Relaxed structures from a DFT study of a vacancy of O at the 180° domain wall on (010) in polar orthorhombic (Pca21) Hf0.5Zr0.5O2

They can include metastable forms and reference structures, such as a clean host or a free molecule. Learned potentials proposed many of the starting structures, and made any amorphous part.

The defect with the wall at one place (Hf36O143Zr36, charge +2), relaxed in r2SCAN+rVV10:
215
Lattice="5.0325 5.3034 0 -5.0325 5.3034 0 -0.0003 -0.0012 45.9899" pbc="T T T"
O -1.294 4.157 0.023
O 3.738 4.157 0.023
O -3.824 6.368 0.022
O 1.208 6.369 0.022
Hf 0.009 2.572 1.225
Hf 0.009 7.875 1.226
Zr -2.466 5.399 1.253
Zr 2.567 5.399 1.253
O 1.718 1.968 2.271
O -0.793 6.115 2.311
O 4.239 6.115 2.311
O 1.718 7.271 2.271
O -0.85 3.491 2.83
O -0.85 8.794 2.83
O -3.368 4.585 2.881
O 1.665 4.585 2.881
Zr -2.56 2.816 3.913
Zr 2.472 2.816 3.913
Hf -0.048 5.174 3.931
Hf -0.048 10.478 3.931
O -1.29 1.471 4.963
O -3.82 6.519 4.96
O 1.212 6.519 4.961
O -1.29 6.775 4.963
O 1.225 3.872 5.303
O -1.275 4.117 5.303
O 3.757 4.117 5.303
O 1.225 9.175 5.303
Hf -0.033 2.506 6.301
Zr -2.548 5.476 6.307
Zr 2.484 5.476 6.307
Hf -0.033 7.81 6.301
O 1.762 1.976 7.321
O -0.743 6.056 7.348
O 4.289 6.055 7.347
O 1.762 7.279 7.32
O -0.734 3.395 8.015
O -3.259 4.633 8.043
O 1.774 4.634 8.043
O -0.734 8.699 8.015
Zr -2.548 2.828 8.998
Zr 2.485 2.827 8.999
Hf -0.033 5.147 9.006
Hf -0.034 10.45 9.006
O -1.297 1.44 10.042
O -3.826 6.534 10.041
O 1.205 6.534 10.041
O -1.297 6.744 10.044
O 1.235 3.876 10.415
O -1.266 4.097 10.412
O 3.766 4.096 10.415
O 1.235 9.181 10.414
Hf -0.035 2.494 11.367
Zr -2.549 5.472 11.373
Zr 2.483 5.473 11.375
Hf -0.032 7.799 11.37
O 1.759 1.962 12.413
O -0.741 6.053 12.438
O 4.293 6.051 12.439
O 1.768 7.272 12.406
O -0.71 3.38 13.107
O -3.236 4.632 13.14
O 1.797 4.631 13.139
O -0.708 8.686 13.113
Zr -2.526 2.822 14.069
Zr 2.501 2.821 14.065
Hf -0.016 5.139 14.076
Hf -0.008 10.447 14.075
O -1.285 1.439 15.144
O 1.211 6.526 15.129
O -1.296 6.745 15.141
O -3.811 6.516 15.16
O 1.265 3.852 15.511
O -1.242 4.106 15.492
O 3.796 4.099 15.499
O 1.267 9.165 15.516
Zr 2.506 5.457 16.441
Hf -0.031 7.804 16.432
Hf -0.018 2.484 16.459
Zr -2.532 5.455 16.461
O -0.766 6.093 17.543
O 1.712 7.225 17.506
O 1.711 1.916 17.606
O 4.269 6.06 17.571
O -0.739 3.409 18.138
O 1.812 4.605 18.199
O -0.68 8.723 18.202
O -3.22 4.643 18.255
Zr -2.529 2.781 19.098
Hf 0.049 5.152 19.105
Zr 2.595 2.815 19.163
Hf 0.041 10.469 19.201
O -1.282 1.472 20.209
O 1.236 6.412 20.305
O -1.26 6.742 20.268
O -1.191 4.09 20.472
O 1.307 3.748 20.576
O 3.833 4.155 20.587
O -3.812 6.437 20.619
O 1.302 9.035 20.563
Hf -0.147 2.566 21.485
Zr -2.417 5.255 21.584
Zr 2.511 5.419 21.626
Hf -0.037 7.814 21.611
O -0.787 0.924 22.692
O 1.609 7.143 22.723
O -1.06 6.271 22.801
O -0.972 3.588 23.071
O 1.582 4.365 23.177
O -3.416 4.659 23.217
O -0.862 8.858 23.219
Zr -2.56 2.857 24.321
Hf -0.02 5.248 24.322
Hf -0.023 10.56 24.325
Zr 2.61 2.947 24.5
O -3.709 6.615 25.176
O -1.227 1.593 25.345
O 1.282 6.527 25.343
O -1.183 6.893 25.43
O -1.281 4.237 25.578
O 1.214 9.22 25.64
O 1.223 3.952 25.692
O 3.743 4.222 25.666
Hf -0.038 2.615 26.754
Zr -2.521 5.529 26.769
Zr 2.482 5.534 26.813
Hf 0.02 7.906 26.811
O 1.695 1.997 27.7
O -0.803 0.89 27.785
O -0.83 6.191 27.831
O 1.702 7.284 27.787
O -0.865 3.554 28.288
O -3.382 4.65 28.318
O -0.861 8.847 28.317
O 1.665 4.653 28.377
Zr 2.519 2.794 29.445
Zr -2.491 2.815 29.471
Hf -0.025 5.286 29.487
Hf 5.001 5.274 29.462
O -1.21 1.592 30.545
O 1.116 3.742 30.631
O -3.751 6.45 30.583
O 1.27 6.46 30.633
O -1.22 6.898 30.559
O 1.119 9.061 30.62
O -1.381 4.299 30.662
O 3.648 4.291 30.659
Hf -0.142 2.742 31.933
Hf -0.133 8.044 31.922
Zr -2.73 5.237 31.971
Zr 2.313 5.214 31.974
O -1.829 3.37 32.92
O -1.819 8.669 32.927
O 0.691 4.447 32.989
O 0.689 9.756 32.981
O 0.852 1.732 33.384
O 0.835 7.047 33.407
O -1.677 6.073 33.467
O 3.36 6.082 33.458
Hf -0.056 0.115 34.623
Hf -0.055 5.422 34.626
Zr -2.567 7.79 34.597
Zr 2.46 7.792 34.596
O 1.158 3.796 35.603
O -1.346 4.101 35.598
O 3.687 4.101 35.598
O 1.157 9.102 35.603
O -1.301 1.434 35.916
O -3.832 6.47 35.912
O 1.201 6.471 35.92
O -1.301 6.737 35.922
Hf -0.073 2.781 36.999
Zr -2.594 5.118 37.007
Zr 2.439 5.116 37.008
Hf -0.071 8.085 37.001
O -1.86 3.313 37.966
O 0.648 4.533 37.993
O -1.858 8.617 37.967
O 0.648 9.837 37.993
O 0.674 1.866 38.632
O 0.673 7.17 38.635
O -1.833 5.974 38.662
O 3.2 5.975 38.661
Hf -0.059 0.124 39.701
Hf -0.059 5.427 39.702
Zr -2.575 7.768 39.694
Zr 2.457 7.768 39.695
O 1.179 3.815 40.698
O -1.321 4.071 40.698
O 3.712 4.071 40.698
O 1.179 9.119 40.698
O -1.302 1.421 41.033
O -3.832 6.463 41.031
O 1.2 6.463 41.032
O -1.302 6.725 41.034
Hf -0.045 2.761 42.074
Zr -2.566 5.123 42.092
Zr 2.467 5.123 42.092
Hf -0.045 8.065 42.074
O -1.757 3.352 43.119
O -1.757 8.655 43.12
O 0.758 4.447 43.169
O 0.758 9.75 43.169
O 0.709 1.82 43.686
O -1.802 5.971 43.726
O 3.23 5.972 43.726
O 0.708 7.124 43.686
Zr 2.378 2.539 44.752
Hf -0.097 5.364 44.779
Hf 4.935 5.364 44.779
Zr 2.378 7.843 44.752
O -1.293 1.568 45.976
O 1.198 3.779 45.973
O -1.293 6.872 45.977
O 1.198 9.083 45.973
